Relaxed structures from a DFT study of a regular O atom near the interface of amorphous SiO2 on β-Ga2O3(-201)

They can include metastable forms and reference structures, such as a clean host or a free molecule. Learned potentials proposed many of the starting structures, and made any amorphous part.

A reaction's end (Ga60HO156Si33, charge +1), relaxed in r2SCAN:
250
Lattice="10.5862 0 0 0.3246 10.5813 0 0 0 27.0751" pbc="T T T"
Ga 4.097 6.889 0.309
Ga 7.978 0.617 0.372
Ga 10.248 2.916 0.686
Ga 1.772 4.756 0.713
H 1.891 1.488 0.786
O 3.516 5.202 0.85
O 2.019 0.49 0.9
O 9.765 1.133 0.876
O 5.817 7.22 0.927
O 8.037 9.419 0.907
O 1.466 2.964 1.118
O 8.956 6.531 1.059
O 10.776 8.897 1.268
O 6.914 1.667 1.407
O 3.051 8.057 1.432
Ga 6.359 8.888 1.363
O 6.302 4.499 1.468
O 4.054 2.424 1.589
O 9.06 3.882 1.608
O 5.087 10.151 1.558
O 0.853 5.976 1.713
Ga 4.576 4.151 2.237
Ga 0.079 0.099 2.325
Ga 7.433 3.252 2.334
Ga 6.602 6.134 2.332
Ga 9.027 8.462 2.272
Ga 5.31 1.245 2.371
Ga 1.472 7.576 2.433
Ga 9.688 5.486 2.563
Ga 3.58 9.573 2.558
Ga 2.498 2.236 2.686
O 7.218 8.012 2.987
O 0.783 1.561 3.308
O 1.717 9.393 3.311
O 9.503 10.052 3.291
O 5.09 5.703 3.388
O 10.057 7.308 3.418
O 3.445 0.755 3.517
O 5.786 2.89 3.483
O 2.989 3.816 3.493
O 7.954 5.335 3.469
O 6.364 0.094 3.639
O 8.541 2.268 3.65
O 0.142 4.384 3.727
O 4.598 8.525 3.738
O 2.329 6.61 3.81
Ga 8.017 0.616 4.21
Ga 10.208 2.709 4.246
Ga 1.798 4.926 4.299
Ga 4.068 6.863 4.319
Ga 6.261 9.033 4.322
Ga 5.595 3.101 5.302
Ga 7.765 5.253 5.321
Ga 9.921 7.352 5.305
Ga 1.528 9.447 5.251
Ga 3.423 0.927 5.399
O 5.114 1.413 5.885
O 7.294 3.566 5.867
O 9.469 5.666 5.886
O 1.022 7.791 5.855
O 3.217 9.82 5.853
O 0.039 0.074 6.002
O 6.562 6.447 6.02
O 8.698 8.544 5.977
O 7.884 0.736 6.072
O 2.248 2.165 6.079
O 10.088 2.836 6.096
O 4.431 4.275 6.095
O 1.663 4.949 6.139
O 3.84 7.033 6.141
O 6.016 9.184 6.122
Ga 0.69 1.585 7.114
Ga 8.293 2.482 7.107
Ga 2.889 3.688 7.148
Ga 10.495 4.573 7.145
Ga 5.045 5.803 7.14
Ga 2.072 6.688 7.128
Ga 7.191 7.94 7.138
Ga 9.381 10.063 7.058
Ga 6.097 0.376 7.167
Ga 4.229 8.804 7.159
O 9.496 1.236 8.101
O 3.27 5.422 8.143
O 0.524 6.106 8.147
O 5.444 7.557 8.119
O 2.673 8.217 8.129
O 7.619 9.691 8.102
O 4.84 10.375 8.12
O 6.773 1.897 8.187
O 1.101 3.329 8.17
O 8.946 3.97 8.181
O 10.412 8.964 8.236
O 1.708 0.497 8.314
O 6.105 4.726 8.32
O 8.251 6.823 8.284
O 3.922 2.615 8.376
Ga 7.772 5.166 8.935
Ga 9.929 7.304 8.852
Ga 1.503 9.412 8.878
Ga 3.373 0.957 9.004
Ga 5.59 3.08 8.993
Ga 9.344 1.35 9.956
Ga 3.125 5.532 10.005
Ga 5.267 7.675 9.992
Ga 7.428 9.827 9.982
Ga 0.954 3.431 10.059
O 6.998 8.092 10.406
O 9.159 10.247 10.404
O 4.827 5.964 10.475
O 0.421 1.77 10.581
O 2.638 3.876 10.619
O 9.811 7.319 10.695
O 4.176 8.935 10.68
O 1.31 9.436 10.703
O 5.964 0.382 10.815
O 3.144 1.152 10.807
O 5.608 3.247 10.84
O 7.659 5.209 10.795
O 2.013 6.784 10.751
O 10.348 4.582 10.927
O 8.311 2.294 11.274
Ga 7.977 7.048 11.627
Ga 10.217 9.181 11.626
Ga 0.49 6.184 11.695
Ga 2.686 8.377 11.745
Ga 5.736 4.927 11.828
Ga 1.485 0.707 11.923
Ga 6.42 1.846 11.986
Ga 3.543 2.812 12.037
Ga 8.766 4.14 11.997
Ga 4.659 10.461 11.971
O 8.64 8.664 12.472
O 6.368 6.489 12.629
O 10.377 0.176 12.654
O 2.935 10.006 12.7
O 4.759 1.594 12.801
O 0.694 7.86 12.822
O 1.926 2.31 12.937
O 4.193 4.432 12.854
Ga 9.118 1.409 12.967
O 1.424 5.154 13.002
O 8.972 5.956 12.954
O 3.651 7.285 12.979
O 6.974 3.704 13.162
O 5.7 9.38 13.184
O 7.466 0.75 13.344
O 9.682 3.108 13.356
Ga 3.087 5.703 13.614
Ga 7.475 9.516 13.567
Ga 0.841 3.544 13.741
Ga 5.376 7.643 13.71
Si 8.413 6.577 14.435
Si 0.56 7.878 14.457
O 7.383 7.851 14.54
Si 6.981 3.872 14.823
O 0.878 9.374 14.928
O 1.674 6.849 15.035
O 9.783 7.223 15.052
O 7.795 5.253 15.168
O 0.729 4.191 15.449
O 4.808 7.218 15.379
O 7.642 2.543 15.492
O 5.492 3.975 15.485
O 9.233 0.378 15.551
O 3.134 5.144 15.646
Si 1.499 5.494 15.946
Si 0.466 10.445 16.056
O 1.115 1.157 16.226
Si 8.086 1.249 16.346
O 3.233 2.76 16.369
Si 4.168 4.071 16.384
Si 4.824 8.02 16.738
O 3.872 9.36 16.803
O 6.842 0.333 16.851
O 6.348 8.47 17.13
Si 2.087 2.007 17.233
O 0.939 5.963 17.355
O 0.474 9.582 17.412
O 8.909 1.699 17.652
O 4.455 4.54 17.914
O 4.21 7.119 17.958
Si 6.722 9.79 17.975
O 8.07 4.122 18.131
O 2.952 1.046 18.178
O 1.264 2.985 18.237
Si 3.772 10.109 18.25
Si 10.726 6.279 18.728
O 9.105 6.419 18.651
Si 8.438 2.705 18.805
Si 4.841 5.886 18.772
O 6.443 6.104 18.762
O 5.327 10.147 18.781
Si 0.966 9.211 18.909
Si 7.872 5.446 19.049
O 7.962 9.53 19
O 2.558 9.425 19.109
O 0.702 7.668 19.276
O 7.078 2.151 19.499
Si 0.596 3.449 19.649
O 0.5 5.06 19.709
O 9.699 2.818 19.803
O 10.53 10.092 19.825
Si 8.983 9.775 20.247
O 4.281 5.883 20.29
O 7.879 4.958 20.594
Si 6.942 1.528 20.997
O 1.411 3.029 20.952
O 8.098 0.425 21.112
O 5.484 0.86 21.187
O 9.075 8.524 21.282
O 3.328 10.246 21.641
Si 4.372 5.554 21.887
O 7.31 2.709 22.029
Si 7.283 4.325 21.965
Si 4.136 0.801 22.065
O 3.53 2.275 22.092
O 5.719 4.694 22.116
Si 2.322 3.314 22.241
O 3.006 4.771 22.283
O 0.874 8.723 22.494
Si 9.808 8.601 22.732
Si 2.131 9.765 22.695
O 4.485 6.817 22.9
O 1.075 0.578 23.038
O 8.25 4.878 23.129
O 9.275 9.936 23.507
O 4.574 0.522 23.601
O 1.434 3.067 23.605
O 9.29 7.299 23.558
O 3.022 9.267 23.956
Si 8.252 6.159 24.11
Si 0.888 1.664 24.196
O 6.706 6.541 24.286
Si 5.215 7.14 24.336
O 5.563 8.729 24.429
Si 4.452 9.859 24.495
O 9.928 1.576 24.671
Si 9.01 0.218 24.867
O 1.743 1.236 25.524
O 8.72 5.72 25.586
O 4.269 6.763 25.583
O 7.697 0.698 25.652
O 10.015 9.747 25.923
O 4.173 10.328 26.032
O 10.77 7.198 26.31
O 1.872 9.177 26.314
Si 2.307 0.003 26.404
Si 0.381 8.739 26.69
O 10.711 4.604 26.755
Si 9.753 6.004 26.765

A reaction's end (Ga60HO156Si33, charge +1), relaxed in r2SCAN:
250
Lattice="10.5862 0 0 0.3246 10.5813 0 0 0 27.0751" pbc="T T T"
H 1.88 2.529 0.086
Ga 4.108 6.883 0.281
Ga 7.979 0.613 0.371
Ga 10.167 2.923 0.569
Ga 1.75 4.883 0.648
O 9.791 1.136 0.807
O 3.511 5.181 0.767
O 1.5 2.983 0.884
O 5.824 7.198 0.906
O 8.043 9.423 0.913
O 8.949 6.541 1.049
O 2.092 0.317 1.215
O 10.766 8.9 1.269
O 6.936 1.669 1.412
O 3.024 8.02 1.376
Ga 6.373 8.86 1.354
O 4.089 2.377 1.487
O 6.286 4.483 1.454
O 5.129 10.134 1.544
O 9.067 3.879 1.585
O 0.827 5.993 1.709
Ga 4.551 4.107 2.206
Ga 0.164 0.092 2.271
Ga 7.429 3.258 2.336
Ga 6.573 6.118 2.327
Ga 9.027 8.499 2.3
Ga 5.332 1.222 2.361
Ga 1.473 7.577 2.45
Ga 2.518 2.072 2.505
Ga 3.537 9.603 2.454
Ga 9.669 5.496 2.558
O 7.209 8.005 2.985
O 0.782 1.61 3.216
O 2.91 3.744 3.307
O 1.712 9.347 3.338
O 9.543 10.09 3.259
O 7.934 5.306 3.449
O 5.053 5.686 3.36
O 10.038 7.306 3.417
O 3.495 0.746 3.509
O 5.755 2.883 3.462
O 6.386 0.095 3.635
O 8.534 2.284 3.648
O 10.718 4.39 3.701
O 4.562 8.532 3.677
O 2.325 6.56 3.786
Ga 8.042 0.615 4.198
Ga 10.218 2.709 4.213
Ga 1.824 4.858 4.253
Ga 4.053 6.875 4.288
Ga 6.213 9.046 4.291
Ga 5.596 3.083 5.288
Ga 7.766 5.235 5.31
Ga 9.929 7.335 5.305
Ga 1.541 9.426 5.254
Ga 3.429 0.922 5.373
O 1.031 7.767 5.848
O 5.119 1.401 5.882
O 7.291 3.55 5.854
O 9.469 5.648 5.868
O 3.226 9.818 5.852
O 0.05 0.059 5.994
O 6.567 6.432 6.005
O 8.712 8.532 5.976
O 7.896 0.727 6.061
O 2.254 2.152 6.064
O 10.098 2.821 6.07
O 4.424 4.264 6.061
O 1.674 4.92 6.1
O 3.846 7.028 6.117
O 6.015 9.172 6.1
Ga 0.698 1.571 7.098
Ga 8.299 2.467 7.091
Ga 2.891 3.673 7.131
Ga 10.503 4.553 7.119
Ga 5.047 5.792 7.114
Ga 2.08 6.671 7.103
Ga 7.196 7.93 7.117
Ga 4.235 8.797 7.148
Ga 9.39 10.051 7.051
Ga 6.102 0.365 7.157
O 9.505 1.227 8.09
O 3.273 5.411 8.122
O 0.531 6.088 8.122
O 5.449 7.546 8.102
O 2.679 8.201 8.117
O 7.622 9.681 8.088
O 4.851 10.362 8.12
O 6.78 1.885 8.18
O 1.105 3.317 8.156
O 8.949 3.959 8.162
O 10.42 8.951 8.23
O 1.713 0.486 8.308
O 6.105 4.715 8.302
O 8.257 6.813 8.271
O 3.927 2.607 8.364
Ga 9.938 7.287 8.84
Ga 7.774 5.155 8.919
Ga 1.513 9.398 8.87
Ga 3.379 0.948 8.993
Ga 5.596 3.07 8.982
Ga 9.349 1.344 9.944
Ga 0.956 3.426 10.046
Ga 3.127 5.527 9.987
Ga 5.27 7.67 9.975
Ga 7.432 9.822 9.969
O 7.001 8.086 10.394
O 9.163 10.242 10.394
O 4.829 5.96 10.46
O 0.424 1.766 10.573
O 2.64 3.873 10.608
O 2.02 6.777 10.749
O 9.819 7.311 10.686
O 4.181 8.926 10.675
O 1.316 9.428 10.697
O 5.973 0.376 10.814
O 3.149 1.149 10.797
O 5.614 3.242 10.83
O 7.662 5.202 10.783
O 10.356 4.578 10.923
O 8.318 2.29 11.268
Ga 7.978 7.042 11.616
Ga 10.222 9.175 11.616
Ga 0.496 6.181 11.694
Ga 2.692 8.371 11.743
Ga 5.737 4.924 11.815
Ga 1.489 0.703 11.916
Ga 6.424 1.845 11.984
Ga 3.545 2.806 12.026
Ga 8.772 4.137 11.99
Ga 4.665 10.456 11.962
O 8.643 8.658 12.461
O 10.38 0.171 12.647
O 6.368 6.483 12.621
O 2.94 10.003 12.694
O 4.762 1.59 12.794
O 4.196 4.426 12.843
O 0.698 7.862 12.826
O 1.927 2.31 12.933
O 8.972 5.95 12.947
Ga 9.124 1.409 12.952
O 1.425 5.156 13.008
O 3.655 7.281 12.985
O 6.975 3.69 13.164
O 5.703 9.376 13.177
O 7.476 0.747 13.346
O 9.688 3.107 13.353
Ga 3.094 5.694 13.608
Ga 7.479 9.514 13.554
Ga 0.845 3.544 13.745
Ga 5.382 7.64 13.713
Si 8.412 6.573 14.427
O 7.381 7.847 14.53
Si 0.559 7.886 14.463
Si 6.979 3.864 14.825
O 0.869 9.385 14.939
O 9.779 7.224 15.046
O 1.669 6.861 15.053
O 7.787 5.251 15.162
O 4.813 7.24 15.39
O 7.652 2.546 15.509
O 5.487 3.958 15.488
O 0.731 4.197 15.454
O 9.242 0.385 15.605
O 3.14 5.15 15.639
Si 1.504 5.5 15.953
Si 0.473 10.439 16.093
O 1.12 1.149 16.302
Si 8.087 1.259 16.38
O 3.207 2.787 16.422
Si 4.168 4.079 16.396
Si 4.836 8.036 16.752
O 3.893 9.382 16.831
O 6.835 0.347 16.874
O 6.362 8.479 17.146
Si 2.094 2.007 17.304
O 0.963 5.946 17.38
O 0.496 9.544 17.429
O 8.881 1.706 17.707
O 4.473 4.562 17.917
O 4.219 7.136 17.974
Si 6.735 9.796 17.996
O 2.998 1.057 18.222
O 8.059 4.133 18.152
O 1.276 2.951 18.348
Si 3.797 10.114 18.287
Si 10.747 6.275 18.75
O 9.126 6.421 18.661
Si 4.852 5.903 18.784
O 6.453 6.133 18.779
O 5.35 10.14 18.827
Si 8.411 2.723 18.85
Si 0.988 9.205 18.933
O 7.985 9.541 19.01
Si 7.879 5.465 19.06
O 2.577 9.432 19.139
O 0.724 7.663 19.306
O 7.039 2.196 19.554
Si 0.58 3.452 19.735
O 0.508 5.064 19.745
O 10.553 10.107 19.832
O 9.672 2.838 19.851
O 4.288 5.881 20.303
Si 9.002 9.812 20.252
O 7.882 4.982 20.606
O 8.121 0.472 21.102
Si 6.944 1.558 21.052
O 1.331 3.071 21.098
O 5.511 0.857 21.321
O 9.088 8.58 21.31
O 3.314 10.281 21.721
Si 4.388 5.586 21.906
Si 7.3 4.363 21.987
O 3.535 2.308 22.093
O 7.332 2.745 22.076
O 5.734 4.726 22.149
Si 4.128 0.827 22.154
Si 2.336 3.344 22.323
O 3.026 4.801 22.333
O 0.884 8.795 22.53
Si 9.821 8.689 22.755
Si 2.178 9.755 22.813
O 4.511 6.879 22.882
O 8.283 4.948 23.125
O 1.228 0.555 23.361
O 9.33 10.065 23.495
O 9.297 7.396 23.59
O 4.469 0.571 23.721
O 1.539 3.082 23.75
O 3.081 9.144 24.004
Si 8.262 6.235 24.098
O 6.718 6.611 24.25
Si 5.225 7.2 24.329
Si 1.003 1.712 24.425
O 5.583 8.785 24.525
Si 4.418 9.869 24.606
Si 9.03 0.265 24.905
O 10.027 1.599 24.856
O 7.71 0.786 25.65
O 8.711 5.789 25.576
O 4.278 6.765 25.556
O 1.811 1.437 25.859
O 9.872 9.672 25.925
O 4.119 10.339 26.135
O 0.229 7.215 26.321
O 1.764 9.376 26.287
Si 2.313 0.083 26.676
O 10.689 4.64 26.721
Si 0.344 8.773 26.692
Si 9.742 6.055 26.755

A reaction's end (Ga60HO156Si33, charge +1), relaxed in r2SCAN:
250
Lattice="10.5862 0 0 0.3246 10.5813 0 0 0 27.0751" pbc="T T T"
Ga 7.767 0.631 0.231
Ga 4.117 6.863 0.302
O 9.631 1.349 0.53
Ga 10.233 3.129 0.562
Ga 1.777 4.828 0.695
O 8.031 9.451 0.844
O 3.524 5.201 0.86
O 5.832 7.196 0.913
O 1.397 3.083 1.054
O 8.952 6.633 1.076
O 2.032 0.355 1.214
Ga 6.38 8.859 1.343
O 10.759 8.991 1.266
O 6.895 1.687 1.376
O 3.047 8.016 1.417
O 4.1 2.399 1.46
O 6.287 4.499 1.462
O 5.133 10.138 1.494
O 9.036 3.954 1.585
O 0.819 6.039 1.659
Ga 4.552 4.105 2.226
Ga 9.036 8.483 2.238
Ga 7.424 3.266 2.312
Ga 6.583 6.125 2.341
Ga 5.287 1.236 2.36
Ga 2.449 2.115 2.354
Ga 3.575 9.602 2.44
Ga 1.525 7.52 2.488
Ga 0.596 10.529 2.495
Ga 9.689 5.523 2.574
O 7.229 8.035 2.963
O 9.517 10.082 3.244
O 0.759 1.558 3.254
O 3.473 0.748 3.446
O 2.963 3.673 3.376
O 5.09 5.678 3.4
O 10.074 7.329 3.417
O 1.75 9.282 3.402
O 5.774 2.879 3.455
O 7.956 5.36 3.466
O 6.373 0.105 3.61
O 8.535 2.284 3.6
O 0.153 4.393 3.703
O 4.584 8.527 3.677
O 2.359 6.503 3.805
Ga 8.026 0.63 4.177
Ga 10.211 2.714 4.197
Ga 1.861 4.797 4.274
Ga 4.08 6.868 4.305
Ga 6.232 9.054 4.286
Ga 3.42 0.946 5.306
Ga 5.595 3.092 5.277
Ga 7.771 5.244 5.316
Ga 9.937 7.332 5.299
Ga 1.577 9.396 5.34
O 7.297 3.552 5.84
O 3.264 9.836 5.849
O 5.109 1.405 5.857
O 9.478 5.648 5.874
O 1.044 7.735 5.863
O 0.06 0.042 6
O 7.9 0.729 6.041
O 6.573 6.437 6.018
O 8.724 8.528 5.977
O 2.256 2.149 6.063
O 10.095 2.814 6.059
O 4.431 4.268 6.072
O 1.682 4.906 6.117
O 3.856 7.036 6.129
O 6.032 9.178 6.096
Ga 9.388 10.051 7.049
Ga 6.097 0.371 7.138
Ga 0.702 1.57 7.093
Ga 8.302 2.468 7.079
Ga 2.9 3.664 7.135
Ga 10.51 4.55 7.12
Ga 5.056 5.795 7.124
Ga 2.092 6.656 7.121
Ga 7.207 7.933 7.12
Ga 4.252 8.803 7.154
O 9.505 1.224 8.083
O 3.284 5.41 8.133
O 0.54 6.077 8.138
O 5.458 7.552 8.108
O 2.682 8.212 8.108
O 7.629 9.688 8.081
O 4.867 10.363 8.127
O 6.78 1.888 8.162
O 1.106 3.308 8.156
O 8.953 3.956 8.157
O 10.426 8.949 8.23
O 1.717 0.484 8.306
O 6.114 4.716 8.305
O 8.265 6.814 8.276
O 3.933 2.606 8.367
Ga 9.948 7.285 8.841
Ga 7.784 5.155 8.92
Ga 1.516 9.4 8.877
Ga 3.384 0.945 8.99
Ga 5.603 3.069 8.981
Ga 9.352 1.344 9.939
Ga 0.96 3.424 10.045
Ga 3.135 5.525 9.998
Ga 5.277 7.67 9.982
Ga 7.435 9.825 9.962
O 7.008 8.09 10.394
O 9.166 10.242 10.392
O 4.837 5.959 10.466
O 0.426 1.764 10.572
O 2.644 3.87 10.609
O 9.825 7.312 10.687
O 4.184 8.924 10.678
O 1.32 9.429 10.701
O 5.976 0.376 10.81
O 3.151 1.145 10.795
O 5.62 3.242 10.829
O 7.67 5.203 10.783
O 2.026 6.777 10.751
O 10.361 4.577 10.923
O 8.321 2.29 11.265
Ga 7.984 7.043 11.615
Ga 10.225 9.176 11.616
Ga 0.501 6.18 11.695
Ga 2.697 8.37 11.75
Ga 5.743 4.921 11.821
Ga 1.492 0.7 11.914
Ga 6.427 1.843 11.98
Ga 3.547 2.805 12.028
Ga 8.777 4.138 11.988
Ga 4.667 10.455 11.961
O 8.649 8.658 12.464
O 10.384 0.17 12.648
O 6.374 6.485 12.621
O 2.944 10.003 12.696
O 4.765 1.59 12.791
O 4.198 4.426 12.847
O 0.704 7.861 12.827
O 1.93 2.307 12.93
O 8.978 5.952 12.947
Ga 9.128 1.409 12.95
O 1.431 5.154 13.008
O 3.659 7.28 12.991
O 6.975 3.698 13.162
O 5.705 9.375 13.178
O 7.478 0.748 13.341
O 9.69 3.106 13.351
Ga 3.097 5.694 13.617
Ga 7.481 9.515 13.551
Ga 0.848 3.541 13.742
Ga 5.388 7.639 13.716
Si 8.416 6.576 14.426
O 7.384 7.849 14.53
Si 0.564 7.883 14.463
Si 6.981 3.872 14.824
O 0.879 9.38 14.941
O 9.781 7.229 15.046
O 1.67 6.854 15.053
O 7.796 5.254 15.163
O 4.82 7.224 15.391
O 7.649 2.548 15.501
O 5.494 3.977 15.495
O 0.738 4.188 15.452
O 9.249 0.391 15.583
O 3.139 5.153 15.659
Si 1.5 5.495 15.957
Si 0.479 10.447 16.08
O 1.132 1.155 16.271
Si 8.096 1.263 16.365
O 3.231 2.782 16.414
Si 4.176 4.086 16.407
Si 4.84 8.024 16.752
O 3.89 9.366 16.821
O 6.852 0.345 16.867
O 6.368 8.474 17.137
Si 2.102 2.008 17.279
O 0.932 5.945 17.372
O 0.49 9.571 17.43
O 8.907 1.723 17.677
O 4.477 4.562 17.934
O 4.231 7.133 17.983
Si 6.738 9.794 17.983
O 2.99 1.05 18.205
O 8.053 4.133 18.188
O 1.28 2.962 18.31
Si 3.793 10.108 18.272
O 9.117 6.413 18.709
Si 8.433 2.711 18.844
Si 4.847 5.902 18.81
O 6.449 6.125 18.838
Si 10.74 6.273 18.756
O 5.349 10.139 18.804
Si 0.983 9.212 18.928
O 7.984 9.538 19.003
Si 7.875 5.454 19.113
O 2.575 9.431 19.131
O 0.723 7.667 19.291
O 7.076 2.143 19.534
Si 0.601 3.447 19.71
O 0.525 5.06 19.742
O 9.696 2.826 19.842
O 10.545 10.102 19.84
O 4.263 5.89 20.324
Si 8.995 9.782 20.253
O 7.884 4.964 20.661
Si 6.929 1.519 21.029
O 1.382 3.044 21.046
O 8.088 0.412 21.138
O 5.471 0.853 21.235
O 9.101 8.509 21.263
O 3.299 10.265 21.704
Si 4.359 5.589 21.93
Si 7.262 4.324 22.018
Si 4.126 0.801 22.125
O 7.279 2.706 22.064
O 3.529 2.282 22.151
O 5.704 4.724 22.165
Si 2.324 3.323 22.318
O 3.005 4.786 22.346
O 0.895 8.731 22.505
Si 9.837 8.565 22.708
Si 2.149 9.752 22.786
O 4.47 6.882 22.916
O 8.21 4.854 23.212
O 1.132 0.546 23.257
O 9.338 7.252 23.518
O 9.278 9.882 23.495
O 4.563 0.499 23.653
O 1.461 3.062 23.703
O 3.039 9.209 24.02
Si 8.233 6.197 24.107
O 6.715 6.687 24.186
Si 0.852 1.697 24.324
Si 5.193 7.187 24.367
O 9.831 1.628 24.591
Si 4.384 9.916 24.628
O 5.482 8.765 24.699
Si 8.951 0.246 24.782
O 7.58 0.653 25.506
O 8.631 5.846 25.627
O 4.281 6.65 25.581
O 1.487 1.357 25.81
O 10.038 9.93 25.948
O 4.057 10.572 26.083
O 10.702 7.343 26.264
O 1.862 9.32 26.361
Si 2.24 0.171 26.656
O 10.689 4.756 26.677
Si 0.379 8.853 26.696
Si 9.718 6.137 26.757
H 10.127 0.884 26.907
